Relaxed structures from a DFT study of Li on Zn's site at the intrinsic stacking fault on (111) in ZnTe (F-43m)

They can include metastable forms and reference structures, such as a clean host or a free molecule. Learned potentials proposed many of the starting structures, and made any amorphous part.

A guest at one site (LiTe96Zn95, charge -1), relaxed in r2SCAN:
192
Lattice="12.9704 -7.4884 0 0 14.9769 0 0 0 28.2747" pbc="T T T"
Te 6.486 -3.744 2.626
Te 10.816 -3.749 2.621
Te 4.315 -0.004 2.621
Te 8.647 0.001 2.629
Te 2.154 3.74 2.621
Te 6.485 3.745 2.626
Te 10.809 3.754 2.621
Te 0 7.489 2.626
Te 4.323 7.489 2.629
Te 8.655 7.485 2.621
Te 2.161 11.243 2.621
Te 0 0.001 2.662
Zn 8.655 -4.996 3.492
Zn 10.81 -1.259 3.496
Zn 2.13 -1.229 3.52
Zn 6.475 -1.243 3.496
Zn 0 2.46 3.52
Zn 4.315 2.492 3.492
Zn 8.656 2.503 3.496
Zn 2.161 6.229 3.496
Zn 6.496 6.246 3.496
Zn 10.84 6.259 3.52
Zn 0 9.995 3.492
Zn 4.314 9.992 3.496
Te 8.649 -4.993 6.153
Te 2.172 -1.253 6.177
Te 6.486 -1.249 6.156
Te 10.81 -1.246 6.155
Te 0 2.508 6.177
Te 4.321 2.495 6.153
Te 8.645 2.497 6.156
Te 2.16 6.243 6.156
Te 6.484 6.239 6.156
Te 10.799 6.235 6.177
Te 0 9.988 6.153
Te 4.326 9.985 6.156
Zn 10.812 -6.242 7.037
Zn 4.329 -2.498 7.045
Zn 8.649 -2.497 7.031
Zn 2.159 1.247 7.037
Zn 6.483 1.248 7.031
Zn 10.809 1.251 7.031
Zn 0 4.999 7.045
Zn 4.321 4.991 7.031
Zn 8.642 4.99 7.045
Zn 2.161 8.74 7.031
Zn 6.488 8.736 7.031
Zn 0 12.485 7.037
Te 10.808 -6.239 9.692
Te 4.328 -2.498 9.697
Te 8.648 -2.496 9.686
Te 2.163 1.249 9.693
Te 6.484 1.248 9.686
Te 10.808 1.25 9.686
Te 0 4.998 9.697
Te 4.322 4.993 9.686
Te 8.642 4.99 9.697
Te 2.162 8.738 9.686
Te 6.486 8.736 9.686
Te 0 12.48 9.693
Zn 6.49 -3.746 10.578
Zn 10.809 -3.743 10.576
Zn 0 0.001 10.575
Zn 4.324 0 10.576
Zn 8.647 0.001 10.573
Zn 2.162 3.745 10.576
Zn 6.481 3.742 10.578
Zn 10.808 3.744 10.576
Zn 0 7.494 10.578
Zn 4.324 7.489 10.573
Zn 8.647 7.489 10.576
Zn 2.162 11.233 10.576
Te 6.487 -3.745 13.237
Te 10.808 -3.744 13.235
Te 0 0 13.235
Te 4.324 0.001 13.235
Te 8.647 0 13.233
Te 2.162 3.745 13.235
Te 6.483 3.744 13.237
Te 10.809 3.744 13.235
Te 0 7.491 13.237
Te 4.323 7.489 13.233
Te 8.646 7.489 13.235
Te 2.161 11.233 13.235
Zn 10.809 -6.24 14.13
Zn 4.323 -2.496 14.127
Zn 8.647 -2.495 14.131
Zn 2.161 1.248 14.13
Zn 6.486 1.247 14.131
Zn 10.807 1.249 14.131
Zn 0 4.993 14.127
Zn 4.322 4.994 14.131
Zn 8.646 4.993 14.127
Zn 2.163 8.737 14.131
Zn 6.484 8.736 14.131
Zn 0 12.481 14.13
Te 10.809 -6.24 16.782
Te 4.322 -2.495 16.779
Te 8.647 -2.495 16.783
Te 2.161 1.248 16.782
Te 6.486 1.248 16.784
Te 10.808 1.248 16.783
Te 0 4.991 16.779
Te 4.324 4.993 16.783
Te 8.649 4.994 16.779
Te 2.162 8.737 16.784
Te 6.485 8.737 16.783
Te 0 12.482 16.782
Zn 6.482 -3.742 17.672
Zn 10.809 -3.744 17.676
Zn 0 0.001 17.679
Zn 4.323 0 17.676
Zn 8.647 0.001 17.678
Zn 2.161 3.744 17.676
Zn 6.488 3.747 17.672
Zn 10.809 3.745 17.676
Zn 0 7.485 17.671
Zn 4.324 7.489 17.678
Zn 8.648 7.489 17.676
Zn 2.162 11.234 17.676
Te 6.478 -3.74 20.31
Te 10.809 -3.747 20.314
Te 0 0 20.318
Te 4.321 0.001 20.314
Te 8.647 0 20.319
Te 2.161 3.742 20.314
Te 6.492 3.749 20.31
Te 10.811 3.746 20.314
Te 0 7.48 20.31
Te 4.323 7.489 20.319
Te 8.65 7.49 20.314
Te 2.16 11.235 20.314
Zn 8.639 -4.987 21.196
Zn 10.808 -1.252 21.207
Zn 2.16 -1.247 21.219
Zn 6.482 -1.245 21.207
Zn 0 2.495 21.219
Zn 4.331 2.501 21.196
Zn 8.651 2.499 21.207
Zn 2.162 6.236 21.207
Zn 6.489 6.244 21.207
Zn 10.81 6.242 21.219
Zn 0 9.976 21.196
Zn 4.319 9.987 21.207
Te 8.634 -4.984 23.828
Te 10.808 -1.256 23.846
Te 6.478 -1.243 23.847
Te 4.336 2.504 23.829
Te 8.654 2.501 23.846
Te 2.162 6.232 23.846
Te 6.492 6.245 23.846
Te 0 9.971 23.829
Te 4.316 9.989 23.846
Te 2.152 -1.242 23.852
Te 0 2.486 23.852
Te 10.818 6.246 23.852
Zn 4.31 -2.488 24.74
Zn 8.638 -2.496 24.731
Zn 10.813 1.241 24.731
Zn 6.489 1.256 24.731
Zn 0 4.977 24.74
Zn 4.332 4.992 24.731
Zn 8.661 5.001 24.74
Zn 2.157 8.73 24.731
Zn 6.481 8.745 24.732
Zn 10.785 -6.226 24.76
Zn 2.185 1.262 24.761
Zn 0 12.454 24.761
Te 10.789 -6.228 27.364
Te 4.309 -2.487 27.381
Te 8.632 -2.486 27.373
Te 10.807 1.231 27.373
Te 2.182 1.26 27.364
Te 6.501 1.256 27.373
Te 0 4.977 27.381
Te 4.338 5.003 27.373
Te 8.661 5.001 27.381
Te 2.163 8.719 27.373
Te 6.469 8.745 27.374
Te 0 12.458 27.364
Zn 10.784 -3.772 28.229
Zn 6.469 -3.734 28.245
Zn 4.311 0.036 28.229
Zn 2.186 3.717 28.229
Zn 10.845 3.738 28.229
Zn 6.501 3.754 28.245
Zn 0 7.471 28.245
Zn 8.659 7.524 28.229
Zn 2.125 11.226 28.229
Li 0 0.001 28.26
Zn 8.647 0.001 28.251
Zn 4.323 7.489 28.251
